Relaxed point defects in As2SeS2 (P21/c)

Each is one defect in a periodic cell, named by the atoms that it adds and removes. Nearby atoms may have rearranged, and its site needn't be the most stable one. Unless it was free, the lattice is the bulk crystal's, which may come from another functional.

One S vacancy (As24S23Se12, charge +2), relaxed in r2SCAN+rVV10:
59
Lattice="0 9.4585 0 1.5052 0 11.3066 13.431 0 -0.7138" pbc="T T T"
As 11.917 2.934 -0.561
As 7.66 3.064 -0.22
As 3.13 3.09 0.002
S 13.565 7.53 0.418
S 11.361 1.172 0.764
S 8.946 7.505 0.754
S 6.995 1.231 0.932
S 4.414 7.493 0.898
Se 13.572 4.066 0.968
S 2.37 1.281 1.182
Se 9.31 3.943 1.367
As 12.319 6.019 1.392
Se 4.807 3.92 1.593
As 8.049 5.895 2.179
As 3.578 5.897 2.364
As 12.813 1.339 2.497
As 8.399 1.145 2.703
As 3.822 1.164 2.908
Se 7.146 8.626 3.42
Se 11.717 8.767 3.362
Se 2.597 8.651 3.72
S 9.491 5.943 3.899
S 11.905 2.888 3.956
S 5.019 5.954 4.09
S 7.62 2.749 4.178
S 3.04 2.78 4.364
As 8.812 7.817 5.038
As 4.332 7.816 5.246
As 10.502 1.706 5.254
As 13.15 8.467 5.289
As 6.192 1.616 5.544
As 1.694 1.661 5.776
S 12.032 6.725 6.216
S 7.475 6.656 6.434
S 9.89 3.514 6.51
S 2.932 6.641 6.569
S 5.513 3.463 6.707
Se 12.19 0.683 6.899
S 1.044 3.522 6.941
Se 7.843 0.768 7.156
Se 3.352 0.782 7.336
As 10.975 7.984 7.821
As 6.6 8.239 7.876
As 2.15 8.227 8.034
As 11.399 3.581 8.18
As 6.884 3.487 8.501
As 2.382 3.443 8.753
Se 14.662 5.497 8.761
Se 10.182 5.545 9.016
Se 5.664 5.503 9.188
S 12.49 8.163 9.509
S 10.616 1.983 9.669
S 7.997 8.183 9.653
S 3.569 8.214 9.802
S 5.978 1.912 9.93
S 1.396 1.827 10.112
As 11.811 6.363 10.731
As 7.287 6.338 10.825
As 2.986 6.347 10.938

One S vacancy (As24S23Se12), loosely relaxed in r2SCAN+rVV10:
59
Lattice="0 9.4585 0 1.5052 0 11.3066 13.431 0 -0.7138" pbc="T T T"
As 12.143 3.217 -0.366
As 7.601 3.091 -0.233
As 3.097 3.124 0.073
S 13.39 7.548 0.545
S 8.935 7.549 0.584
S 11.436 1.339 0.722
S 4.492 7.533 0.903
S 6.92 1.268 0.975
S 2.458 1.279 1.265
Se 9.252 3.976 1.351
Se 4.803 3.97 1.623
Se 0.326 4.071 2.044
As 8.036 5.99 2.04
As 12.384 6.041 1.953
As 3.614 5.979 2.375
As 12.812 1.238 2.506
As 8.333 1.244 2.734
As 3.923 1.261 2.985
Se 11.488 8.754 3.194
Se 7.108 8.698 3.437
S 9.4 5.984 3.845
Se 2.733 8.712 3.752
S 11.969 2.83 3.949
S 5.062 5.989 4.106
As 13.24 7.359 4.143
S 7.492 2.808 4.207
S 3.063 2.804 4.471
As 8.75 7.833 5.037
As 10.625 1.621 5.311
As 4.398 7.825 5.319
As 6.129 1.64 5.587
As 1.68 1.609 5.818
S 12.135 6.493 5.92
S 7.391 6.669 6.422
S 9.971 3.453 6.518
S 2.999 6.622 6.628
Se 12.314 0.726 6.84
S 5.469 3.493 6.761
S 0.976 3.448 7.002
Se 7.805 0.789 7.17
Se 3.315 0.754 7.422
As 11.187 8.103 7.376
As 6.586 8.253 7.904
As 2.074 8.179 8.067
As 11.368 3.455 8.289
As 6.852 3.502 8.542
As 2.402 3.547 8.762
Se 14.594 5.543 8.762
Se 10.146 5.467 8.959
Se 5.656 5.52 9.262
S 12.452 8.164 9.258
S 8.053 8.183 9.616
S 10.459 1.889 9.724
S 3.407 8.224 9.907
S 5.916 1.941 9.969
S 1.551 2.02 10.267
As 11.793 6.356 10.521
As 7.347 6.361 10.816
As 2.802 6.379 11.115

One S vacancy (As24S23Se12, charge +1, atomic moments summing to 0.6 μB), loosely relaxed in r2SCAN+rVV10:
59
Lattice="0 9.4585 0 1.5052 0 11.3066 13.431 0 -0.7138" pbc="T T T"
As 12.004 2.999 -0.561
As 10.384 6.229 -0.504
As 7.675 3.085 -0.233
As 3.094 3.078 0.001
S 11.423 1.206 0.728
S 9.033 7.47 0.769
S 7.023 1.22 0.883
S 4.413 7.478 0.895
Se 13.589 4.065 1.014
S 0.224 7.577 1.12
S 2.362 1.26 1.187
Se 9.312 3.933 1.384
As 12.347 6.09 1.427
Se 4.79 3.912 1.574
As 8.061 5.911 2.161
As 3.566 5.891 2.362
As 12.83 1.357 2.502
As 8.396 1.147 2.681
As 3.84 1.147 2.891
Se 11.706 8.782 3.339
Se 7.141 8.632 3.404
Se 2.615 8.643 3.723
S 11.894 2.9 3.935
S 9.477 5.941 3.906
S 7.552 2.74 4.129
S 5.024 5.948 4.078
S 3.078 2.761 4.358
As 8.816 7.829 5.02
As 10.515 1.669 5.225
As 4.35 7.811 5.245
As 13.053 8.454 5.338
As 6.18 1.599 5.535
As 1.704 1.656 5.767
S 11.909 6.696 6.217
S 9.828 3.464 6.443
S 7.46 6.668 6.407
S 2.944 6.641 6.562
S 5.536 3.463 6.695
Se 12.147 0.703 6.881
S 1.071 3.533 6.908
Se 7.849 0.763 7.147
Se 3.361 0.778 7.328
As 10.898 7.847 7.941
As 6.598 8.238 7.858
As 2.164 8.225 8.04
As 11.308 3.674 8.121
As 6.889 3.445 8.505
As 2.405 3.491 8.725
Se 14.641 5.511 8.745
Se 9.988 5.564 8.903
Se 5.687 5.474 9.187
S 12.496 8.055 9.534
S 10.593 2.04 9.617
S 7.979 8.185 9.657
S 3.612 8.2 9.776
S 5.938 1.893 9.93
S 1.46 1.867 10.088
As 7.297 6.327 10.824
As 2.97 6.356 10.943

One S vacancy (As24S23Se12, charge +2), relaxed in HSE06:
59
Lattice="0 9.4585 0 1.5052 0 11.3066 13.431 0 -0.7138" pbc="T T T"
As 11.936 2.979 -0.543
As 7.668 3.08 -0.192
As 3.137 3.102 0.032
S 13.543 7.518 0.341
S 8.938 7.502 0.71
S 11.379 1.234 0.787
S 4.39 7.467 0.854
S 7.008 1.263 0.965
Se 13.563 4.086 0.956
S 2.382 1.313 1.215
As 12.292 6.033 1.307
Se 9.303 3.963 1.379
Se 4.784 3.934 1.606
As 8.06 5.92 2.147
As 3.573 5.911 2.331
As 12.818 1.37 2.517
As 8.4 1.163 2.731
As 3.82 1.182 2.936
Se 7.162 8.648 3.413
Se 11.752 8.807 3.373
Se 2.612 8.674 3.708
S 9.494 5.987 3.862
S 11.904 2.87 3.99
S 4.991 5.994 4.06
S 7.628 2.727 4.217
S 3.035 2.761 4.4
As 8.803 7.831 5.011
As 4.307 7.826 5.227
As 10.5 1.685 5.265
As 13.153 8.482 5.299
As 6.208 1.6 5.576
As 1.699 1.645 5.806
S 12.034 6.738 6.204
S 7.478 6.663 6.397
S 2.91 6.66 6.548
S 9.925 3.459 6.555
S 5.528 3.428 6.739
Se 12.148 0.648 6.891
S 1.056 3.487 6.974
Se 7.829 0.744 7.175
Se 3.334 0.763 7.352
As 10.989 7.974 7.798
As 6.601 8.21 7.842
As 2.138 8.216 8.014
As 11.418 3.538 8.229
As 6.876 3.466 8.535
Se 14.666 5.477 8.745
As 2.383 3.432 8.78
Se 10.235 5.515 9.02
Se 5.668 5.477 9.179
S 12.497 8.138 9.478
S 7.979 8.139 9.62
S 10.621 1.995 9.722
S 3.561 8.172 9.762
S 5.983 1.926 9.974
S 1.413 1.858 10.158
As 11.799 6.365 10.693
As 7.267 6.321 10.794
As 2.978 6.322 10.901

One S vacancy (As24S23Se12, charge +1, atomic moments summing to 0.6 μB), relaxed in HSE06:
59
Lattice="0 9.4585 0 1.5052 0 11.3066 13.431 0 -0.7138" pbc="T T T"
As 12.022 3.036 -0.533
As 10.366 6.213 -0.544
As 7.68 3.109 -0.204
As 3.103 3.091 0.025
S 9.032 7.457 0.727
S 11.433 1.26 0.755
S 4.39 7.453 0.843
S 7.036 1.258 0.916
Se 13.573 4.095 1.011
S 0.213 7.58 1.049
S 2.381 1.292 1.212
Se 9.306 3.956 1.393
As 12.334 6.118 1.36
Se 4.766 3.929 1.584
As 8.07 5.93 2.133
As 3.567 5.908 2.326
As 12.836 1.38 2.517
As 8.395 1.175 2.713
As 3.834 1.169 2.921
Se 7.159 8.656 3.395
Se 11.742 8.819 3.357
Se 2.626 8.668 3.707
S 9.477 5.977 3.874
S 11.908 2.887 3.962
S 4.997 5.989 4.048
S 7.552 2.728 4.17
S 3.064 2.744 4.396
As 8.806 7.841 4.993
As 10.532 1.651 5.232
As 4.32 7.82 5.224
As 13.055 8.46 5.354
As 6.189 1.587 5.566
As 1.697 1.645 5.797
S 11.927 6.687 6.205
S 7.466 6.675 6.376
S 9.866 3.417 6.477
S 2.92 6.656 6.539
S 5.544 3.429 6.732
Se 12.106 0.664 6.874
S 1.08 3.504 6.946
Se 7.831 0.742 7.156
Se 3.333 0.759 7.343
As 6.6 8.215 7.825
As 10.917 7.788 7.923
As 2.148 8.209 8.018
As 11.328 3.636 8.156
As 6.884 3.432 8.538
Se 14.649 5.488 8.738
As 2.406 3.476 8.757
Se 10.032 5.543 8.895
Se 5.689 5.453 9.176
S 12.5 8.02 9.51
S 7.964 8.146 9.621
S 10.596 2.067 9.665
S 3.599 8.155 9.734
S 5.948 1.909 9.967
S 1.479 1.894 10.138
As 7.278 6.312 10.787
As 2.958 6.333 10.913

One S vacancy (As24S23Se12), relaxed in HSE06:
59
Lattice="0 9.4585 0 1.5052 0 11.3066 13.431 0 -0.7138" pbc="T T T"
As 12.169 3.24 -0.322
As 7.606 3.107 -0.204
As 3.11 3.142 0.096
S 8.939 7.529 0.541
S 13.348 7.541 0.511
S 11.469 1.378 0.761
S 4.477 7.523 0.858
S 6.93 1.307 1.008
S 2.474 1.319 1.294
Se 9.238 3.994 1.356
Se 4.786 3.994 1.633
As 12.385 6.043 1.941
As 8.045 6.007 2.004
Se 0.316 4.088 2.069
As 3.619 6.003 2.339
As 12.827 1.249 2.543
As 8.334 1.261 2.763
As 3.924 1.283 3.013
Se 11.49 8.78 3.167
Se 7.119 8.719 3.422
Se 2.749 8.739 3.738
S 9.388 6.019 3.808
S 11.974 2.802 3.986
S 5.04 6.034 4.075
As 13.229 7.372 4.075
S 7.494 2.789 4.242
S 3.072 2.787 4.512
As 8.739 7.847 5.001
As 10.632 1.599 5.335
As 4.387 7.847 5.293
As 6.139 1.624 5.616
As 1.693 1.6 5.847
S 12.152 6.492 5.858
S 7.384 6.692 6.381
S 9.98 3.406 6.552
S 2.997 6.652 6.605
S 5.478 3.454 6.795
Se 12.29 0.704 6.855
S 0.994 3.41 7.044
Se 7.788 0.765 7.182
As 11.199 8.063 7.321
Se 3.303 0.734 7.44
As 6.581 8.233 7.874
As 2.074 8.173 8.047
As 11.362 3.441 8.32
As 6.85 3.486 8.572
As 2.408 3.53 8.796
Se 14.608 5.517 8.754
Se 10.151 5.444 8.95
S 12.437 8.112 9.204
Se 5.668 5.5 9.255
S 8.031 8.145 9.587
S 10.473 1.913 9.77
S 3.388 8.188 9.884
S 5.932 1.958 10.01
S 1.569 2.048 10.318
As 11.789 6.333 10.487
As 7.335 6.347 10.796
As 2.766 6.375 11.102

Se in place of one S atom (As24S23Se13, charge +2), loosely relaxed in r2SCAN+rVV10:
60
Lattice="0 9.4585 0 1.5052 0 11.3066 13.431 0 -0.7138" pbc="T T T"
As 11.95 2.956 -0.579
As 7.626 3.109 -0.251
As 3.11 3.076 0.049
S 11.227 1.191 0.681
S 8.996 7.565 0.669
S 7.014 1.237 0.903
S 4.508 7.538 0.937
Se 13.57 3.805 1.062
S 2.405 1.274 1.245
Se 9.253 3.97 1.376
Se 4.85 3.918 1.553
As 12.201 5.662 1.771
As 8.027 5.99 2.058
S 0.355 7.239 2.12
As 12.645 1.238 2.439
As 3.704 5.917 2.397
As 8.331 1.292 2.733
As 3.961 1.211 2.889
Se 11.321 8.794 3.289
Se 13.96 6.242 3.383
Se 7.111 8.723 3.419
Se 2.83 8.687 3.753
S 11.87 2.853 3.911
S 9.321 5.968 3.916
S 7.378 2.862 4.141
S 5.176 5.94 4.102
S 3.183 2.776 4.399
As 13.008 8.224 4.885
As 8.716 7.853 5.057
As 10.5 1.715 5.298
As 4.525 7.79 5.292
As 6.057 1.668 5.507
As 1.718 1.629 5.703
S 11.907 6.749 6.16
S 9.887 3.584 6.479
S 7.303 6.788 6.492
S 3.08 6.61 6.602
S 5.383 3.463 6.749
Se 12.224 0.814 6.85
S 1.09 3.464 6.926
Se 7.773 0.927 7.206
Se 3.32 0.701 7.315
As 11.061 8.259 7.713
As 2.099 8.14 7.984
As 6.538 8.385 7.989
As 11.343 3.591 8.193
As 6.814 3.278 8.48
As 2.455 3.254 8.719
Se 10.144 5.566 8.993
Se 5.612 5.557 9.176
S 12.563 8.191 9.398
Se 1.558 5.404 9.526
S 10.493 1.988 9.627
S 8.02 8.227 9.675
S 3.418 8.242 9.888
S 5.88 1.826 9.965
S 1.403 1.754 10.119
As 11.814 6.385 10.576
As 3.521 6.181 10.668
As 7.314 6.378 10.831

Se in place of one S atom (As48S47Se25), relaxed in r2SCAN+rVV10:
120
Lattice="10.4592 0 10.8307 -2.9718 -9.4585 11.5445 2.9718 -9.4585 -11.5445" pbc="T T T"
As 2.38 -8.239 -8.346
As 2.83 -11.097 -6.028
As 4.63 -7.82 -5.752
S 1.465 -12.256 -4.641
S 3.973 -5.968 -4.578
Se 6.293 -8.671 -4.169
Se 1.814 -8.673 -3.932
As 5.079 -10.674 -3.436
As 5.378 -5.95 -2.809
As 0.905 -15.417 -2.573
As 0.898 -5.966 -2.559
Se 4.165 -13.411 -2.083
S 6.489 -10.696 -1.674
S 8.988 -7.531 -1.599
S 2.014 -10.698 -1.437
S 4.508 -7.526 -1.363
As 5.826 -12.552 -0.5
As 1.349 -12.553 -0.265
As 7.618 -6.368 -0.22
As 1.342 -3.09 -0.233
As 3.148 -15.826 0.021
As 3.145 -6.36 0.02
S 8.923 -11.391 0.651
S 11.432 -8.219 0.72
S 4.46 -11.387 0.88
S 6.953 -8.222 0.957
S -0.022 -11.387 1.108
S -0.036 -1.928 1.136
S 2.481 -17.677 1.2
S 2.486 -8.216 1.195
Se 9.271 -5.506 1.365
Se 4.806 -14.966 1.605
Se 4.806 -5.503 1.603
Se 0.327 -14.972 1.833
Se 0.321 -5.51 1.846
As 8.054 -12.966 2.099
As 3.587 -12.96 2.328
As 3.587 -3.5 2.335
As 8.363 -8.243 2.72
As 3.89 -17.699 2.963
As 3.898 -8.234 2.956
Se 11.625 -10.241 3.223
As -0.583 -8.236 3.19
Se 7.147 -10.244 3.458
Se 2.684 -10.238 3.686
Se 2.675 -0.785 3.696
S 9.462 -12.95 3.865
S 11.969 -6.658 3.93
S 4.987 -12.95 4.1
S 4.993 -3.491 4.103
S 7.498 -16.126 4.165
S 7.497 -6.662 4.165
S 0.551 -12.946 4.303
S 0.511 -3.491 4.342
S 3.021 -16.117 4.405
S 3.025 -6.659 4.404
As 8.811 -11.097 5.04
As 4.336 -11.097 5.277
As 10.608 -7.823 5.317
As 4.339 -1.638 5.277
As -0.101 -11.088 5.473
As 6.132 -17.281 5.556
As 6.134 -7.82 5.556
As 1.66 -7.82 5.791
S 7.447 -12.257 6.428
S 7.467 -2.801 6.433
S 9.958 -15.428 6.491
S 9.941 -5.985 6.508
S 5.48 -15.426 6.732
S 2.967 -12.259 6.661
S 5.482 -5.968 6.733
S 2.973 -2.797 6.664
Se -1.549 -12.352 6.918
S 1.006 -5.97 6.97
Se 7.797 -18.131 7.137
Se 7.796 -8.675 7.137
Se 3.322 -8.673 7.374
As 11.059 -10.675 7.636
Se -1.153 -8.672 7.62
As 6.577 -10.676 7.872
As 6.583 -1.219 7.866
As 2.105 -10.676 8.108
As 6.887 -15.414 8.499
As 6.885 -5.955 8.502
As 2.413 -5.957 8.737
Se 10.146 -13.41 8.985
Se 10.143 -3.96 9.014
Se 5.665 -13.41 9.225
Se 5.662 -3.952 9.224
Se 1.19 -13.404 9.471
S 7.988 -10.698 9.634
S 7.98 -1.237 9.641
S 10.493 -16.988 9.708
S 10.488 -7.534 9.719
S 3.516 -10.694 9.869
S 6.016 -7.531 9.949
S -0.966 -10.681 10.16
S 1.543 -7.531 10.185
As 7.323 -12.551 10.811
As 7.318 -3.093 10.812
As 2.857 -12.549 11.047
As 9.122 -15.824 11.086
As 9.119 -6.364 11.092
As 4.648 -6.369 11.33
S 5.955 -11.381 12.185
S 8.457 -8.218 12.268
S 1.492 -11.388 12.433
S 3.984 -8.224 12.502
Se 6.306 -5.509 12.915
As 9.58 -12.965 13.39
As 9.561 -3.509 13.408
As 5.076 -12.956 13.628
As 5.392 -8.251 14.267
Se 8.673 -10.245 14.757
Se 4.176 -10.248 15.004
S 6.491 -12.953 15.39
S 9.006 -6.666 15.476
As 5.856 -11.103 16.58
As 7.641 -7.825 16.864
As 8.058 -10.618 19.254

Se in place of one S atom (As24S23Se13, charge +2), relaxed in HSE06:
60
Lattice="0 9.4585 0 1.5052 0 11.3066 13.431 0 -0.7138" pbc="T T T"
As 12.175 3.086 -0.438
As 7.46 3.055 -0.314
As 3.114 3.109 0.06
S 13.515 7.543 0.378
S 9.039 7.496 0.564
S 11.536 1.269 0.768
S 4.434 7.475 0.912
S 6.883 1.27 0.959
Se 9.15 4.096 1.186
S 2.401 1.309 1.255
Se 4.793 3.911 1.642
As 12.571 6.018 1.763
Se 0.346 3.997 1.865
As 7.977 6.146 2.079
As 3.58 5.898 2.345
As 12.899 1.423 2.55
As 8.335 1.187 2.672
As 3.802 1.264 3.003
Se 11.916 8.757 3.303
Se 7.112 8.668 3.381
S 13.869 5.944 3.657
Se 2.605 8.657 3.665
S 9.385 6.018 3.817
S 11.907 2.94 3.939
S 7.533 2.741 4.141
S 4.985 6.01 4.094
S 2.999 2.801 4.476
As 13.78 7.96 4.572
As 8.723 7.846 5.01
As 10.484 1.752 5.208
As 4.29 7.838 5.261
As 6.153 1.641 5.565
As 1.712 1.628 5.893
S 7.398 6.682 6.386
S 9.756 3.51 6.452
S 5.528 3.483 6.723
S 2.962 6.699 6.668
Se 12.081 0.922 6.836
Se 12.302 6.756 6.807
S 1.047 3.442 7.075
Se 7.785 0.767 7.156
Se 3.412 0.782 7.419
As 10.775 8.521 7.555
As 6.548 8.238 7.842
As 11.158 3.478 8.2
As 2.224 8.262 8.185
As 6.847 3.469 8.546
As 2.501 3.455 8.792
S 12.513 7.773 8.767
Se 9.883 5.382 9.041
Se 5.644 5.481 9.207
Se 1.36 5.447 9.588
S 7.916 8.187 9.627
S 10.368 1.901 9.675
S 3.678 8.172 9.889
S 5.909 1.923 9.959
S 1.608 1.918 10.233
As 11.509 5.827 10.726
As 7.264 6.342 10.792
As 3.017 6.363 11.099

Se in place of one S atom (As24S23Se13), relaxed in HSE06:
60
Lattice="0 9.4585 0 1.5052 0 11.3066 13.431 0 -0.7138" pbc="T T T"
As 12.086 3.123 -0.438
As 7.603 3.114 -0.194
As 3.136 3.119 0.04
S 13.438 7.513 0.37
S 8.932 7.512 0.624
S 11.425 1.302 0.752
S 4.474 7.506 0.857
S 6.95 1.284 0.99
S 2.483 1.292 1.226
Se 9.247 3.972 1.369
Se 4.784 3.975 1.604
Se 0.309 3.972 1.832
As 12.548 5.973 1.811
As 8.038 5.968 2.059
As 3.578 5.97 2.299
As 12.832 1.245 2.501
As 8.349 1.226 2.747
As 3.891 1.24 2.978
Se 11.641 8.701 3.187
Se 7.145 8.691 3.439
S 13.956 6.005 3.559
Se 2.683 8.703 3.667
S 9.438 5.999 3.817
S 11.996 2.776 3.981
S 4.961 6.003 4.071
S 7.518 2.774 4.212
S 3.047 2.776 4.45
As 13.3 7.845 4.73
As 8.806 7.834 5.003
As 4.316 7.842 5.247
As 10.63 1.616 5.347
As 6.149 1.617 5.579
As 1.678 1.62 5.815
Se 11.854 6.59 6.16
S 7.44 6.686 6.378
S 9.97 3.449 6.527
S 2.937 6.686 6.606
S 5.5 3.456 6.755
Se 12.27 0.762 6.925
S 1.021 3.456 6.992
Se 7.792 0.763 7.152
Se 3.317 0.767 7.393
As 11.022 8.281 7.687
As 6.582 8.227 7.836
As 2.109 8.229 8.078
As 11.36 3.487 8.295
As 6.877 3.491 8.53
Se 14.638 5.495 8.743
As 2.405 3.494 8.762
Se 10.156 5.486 9
Se 5.673 5.492 9.211
S 12.456 8.19 9.41
S 7.971 8.177 9.602
S 10.462 1.954 9.736
S 3.516 8.172 9.829
S 5.985 1.95 9.969
S 1.505 1.958 10.204
As 11.798 6.348 10.569
As 7.32 6.345 10.778
As 2.859 6.347 11.016

Se in place of one As atom (As23S24Se13, charge +1), relaxed in r2SCAN+rVV10:
60
Lattice="0 9.4585 0 1.5052 0 11.3066 13.431 0 -0.7138" pbc="T T T"
As 12.105 3.117 -0.495
As 7.668 3.149 -0.172
As 3.145 3.09 -0.002
S 13.446 7.516 0.411
S 8.91 7.552 0.609
S 11.312 1.253 0.7
S 4.471 7.534 0.908
S 7.025 1.287 0.987
S 2.44 1.259 1.182
Se 9.349 4.004 1.421
Se 4.79 3.958 1.596
Se 0.348 3.899 1.797
As 12.529 5.882 1.756
As 8.199 6.045 2.15
As 3.559 5.95 2.332
Se 12.626 1.077 2.453
As 8.39 1.296 2.783
As 3.892 1.185 2.905
Se 11.188 8.328 3.14
Se 7.168 8.743 3.507
S 13.813 5.872 3.61
Se 2.641 8.682 3.668
S 11.992 2.665 3.907
S 9.784 6.311 3.851
S 4.955 5.976 4.103
S 7.493 2.864 4.218
S 3.108 2.777 4.396
As 13.095 7.762 4.672
As 8.754 7.998 5.216
As 4.274 7.824 5.269
As 10.571 1.607 5.38
As 6.107 1.673 5.562
As 1.713 1.634 5.758
S 12.03 6.622 6.275
S 7.444 6.62 6.405
S 10.031 3.523 6.467
S 2.817 6.712 6.602
S 5.465 3.497 6.776
Se 12.289 0.77 6.88
S 1.029 3.493 6.924
Se 7.78 0.746 7.137
Se 3.342 0.799 7.393
As 11.097 8.229 7.646
As 6.562 8.18 7.894
As 2.07 8.292 8.112
As 11.42 3.522 8.269
As 6.905 3.509 8.518
As 2.387 3.489 8.726
Se 14.605 5.503 8.744
Se 10.187 5.517 8.988
Se 5.679 5.503 9.243
S 12.476 8.249 9.427
S 7.987 8.193 9.635
S 10.506 1.971 9.715
S 3.535 8.185 9.831
S 6.049 1.924 9.962
S 1.462 1.895 10.138
As 11.84 6.381 10.57
As 7.329 6.353 10.847
As 2.86 6.355 11.022

Se in place of one As atom (As23S24Se13, charge -1), relaxed in r2SCAN+rVV10:
60
Lattice="0 9.4585 0 1.5052 0 11.3066 13.431 0 -0.7138" pbc="T T T"
As 12.096 3.128 -0.421
Se 10.462 6.608 -0.418
As 7.696 3.178 -0.255
As 3.142 3.093 -0.001
S 11.399 1.253 0.72
S 8.788 7.545 0.774
S 7 1.301 0.867
S 4.59 7.538 0.868
S 2.51 1.228 1.165
S 0.253 7.541 1.213
Se 9.307 3.978 1.423
Se 4.794 3.959 1.585
Se 0.4 3.909 1.844
As 12.7 5.968 1.896
As 7.986 5.89 2.151
As 3.593 5.989 2.264
As 12.895 1.106 2.415
As 8.321 1.249 2.704
As 3.843 1.218 2.99
Se 11.675 8.565 3.18
Se 7.044 8.723 3.389
Se 2.603 8.675 3.675
S 12.136 2.65 3.93
S 9.355 5.979 3.937
S 7.383 2.816 4.109
S 4.91 5.971 4.1
S 2.942 2.775 4.424
S 0.65 5.945 4.38
As 13.293 7.785 4.89
As 8.663 7.869 5.027
As 10.713 1.449 5.261
As 4.282 7.848 5.263
As 6.085 1.65 5.539
As 1.577 1.636 5.859
S 12.014 6.408 6.153
S 9.919 3.296 6.315
S 7.167 6.793 6.348
S 5.442 3.515 6.7
S 2.947 6.702 6.696
Se 12.22 0.545 6.88
S 0.988 3.526 6.996
Se 7.797 0.824 7.105
Se 3.308 0.809 7.415
As 10.835 7.719 7.61
As 6.504 8.355 7.889
As 11.257 3.718 8.074
As 2.128 8.265 8.19
As 6.879 3.531 8.449
Se 9.76 5.523 8.542
As 2.378 3.521 8.77
Se 14.626 5.532 8.845
Se 5.674 5.522 9.21
S 12.226 8.188 9.438
S 10.549 2.103 9.617
S 8.033 8.223 9.563
S 6.008 1.953 9.905
S 3.596 8.217 9.903
S 1.456 1.941 10.173
As 7.416 6.362 10.74
As 2.964 6.345 11.072

Se in place of one As atom (As23S24Se13, atomic moments summing to 0.6 μB), loosely relaxed in r2SCAN+rVV10:
60
Lattice="0 9.4585 0 1.5052 0 11.3066 13.431 0 -0.7138" pbc="T T T"
As 12.081 3.107 -0.435
As 7.596 3.127 -0.266
As 3.156 3.094 -0.006
S 13.55 7.51 0.444
S 11.371 1.263 0.74
S 8.829 7.59 0.777
S 6.949 1.277 0.921
S 4.555 7.541 0.888
S 2.503 1.242 1.17
Se 9.257 4.008 1.328
Se 4.799 3.957 1.594
Se 0.37 3.914 1.832
As 12.618 5.937 1.859
As 7.977 5.91 2.157
As 3.589 5.977 2.289
As 12.862 1.135 2.432
As 8.328 1.257 2.714
As 3.876 1.213 2.961
Se 11.65 8.592 3.19
Se 7.108 8.693 3.404
S 14.008 5.928 3.637
Se 2.646 8.673 3.669
S 12.1 2.7 3.949
S 9.391 5.946 3.899
S 7.418 2.812 4.147
S 4.934 5.963 4.105
S 3.008 2.78 4.418
As 13.332 7.788 4.807
As 8.739 7.836 5.031
As 10.669 1.523 5.252
As 4.293 7.826 5.277
As 6.081 1.645 5.549
As 1.651 1.623 5.822
S 11.98 6.569 6.166
S 9.932 3.372 6.378
S 7.317 6.713 6.379
S 5.437 3.502 6.717
S 2.923 6.68 6.674
Se 12.251 0.668 6.901
S 1.006 3.486 6.988
Se 7.793 0.794 7.102
Se 3.338 0.793 7.417
As 10.977 8.081 7.56
As 6.552 8.29 7.88
As 11.26 3.607 8.177
As 2.125 8.257 8.163
As 6.88 3.519 8.46
Se 9.866 5.489 8.697
As 2.387 3.494 8.771
Se 14.616 5.506 8.815
Se 5.685 5.519 9.219
S 12.333 8.222 9.437
S 8.025 8.224 9.598
S 10.469 1.992 9.655
S 6.021 1.935 9.914
S 3.581 8.197 9.884
S 1.449 1.914 10.176
Se 11.745 6.533 10.708
As 7.384 6.369 10.778
As 2.922 6.337 11.053

Se in place of one As atom (As23S24Se13, charge +1), relaxed in HSE06:
60
Lattice="0 9.4585 0 1.5052 0 11.3066 13.431 0 -0.7138" pbc="T T T"
As 12.126 3.112 -0.416
As 7.577 3.101 -0.2
As 3.145 3.11 0.041
S 13.354 7.481 0.364
S 8.91 7.531 0.65
S 11.435 1.294 0.763
S 4.456 7.512 0.857
S 6.957 1.29 1.008
S 2.476 1.292 1.23
Se 9.267 3.993 1.308
Se 4.782 3.974 1.61
As 12.542 5.934 1.841
Se 0.335 3.951 1.876
As 8.042 5.918 2.113
As 3.577 5.969 2.306
As 12.835 1.242 2.518
As 8.393 1.244 2.742
As 3.883 1.233 2.981
Se 11.62 8.713 3.221
Se 7.201 8.675 3.373
S 13.933 6.008 3.597
Se 2.669 8.701 3.668
S 9.45 5.975 3.837
S 11.984 2.791 3.983
S 4.971 6.012 4.067
S 7.571 2.764 4.234
S 3.053 2.775 4.458
As 13.295 7.853 4.75
As 8.797 7.83 5.004
As 4.306 7.843 5.243
As 10.637 1.638 5.352
As 6.157 1.624 5.58
As 1.689 1.615 5.817
S 11.919 6.699 6.135
S 7.439 6.675 6.373
S 9.992 3.476 6.553
S 2.935 6.686 6.608
S 5.496 3.448 6.757
Se 12.293 0.774 6.947
S 0.998 3.434 7.004
Se 7.796 0.753 7.146
Se 3.324 0.767 7.402
As 11.018 8.245 7.522
As 6.585 8.221 7.836
As 2.116 8.232 8.08
As 11.389 3.421 8.31
As 6.871 3.495 8.532
As 2.39 3.481 8.765
Se 14.625 5.479 8.756
Se 10.141 5.479 8.92
Se 5.659 5.49 9.207
S 12.377 8.2 9.361
S 7.982 8.157 9.595
S 10.448 1.926 9.748
S 3.505 8.163 9.844
S 6.013 1.946 9.979
S 1.509 1.934 10.213
Se 11.655 6.426 10.5
As 7.288 6.341 10.785
As 2.832 6.346 11.03
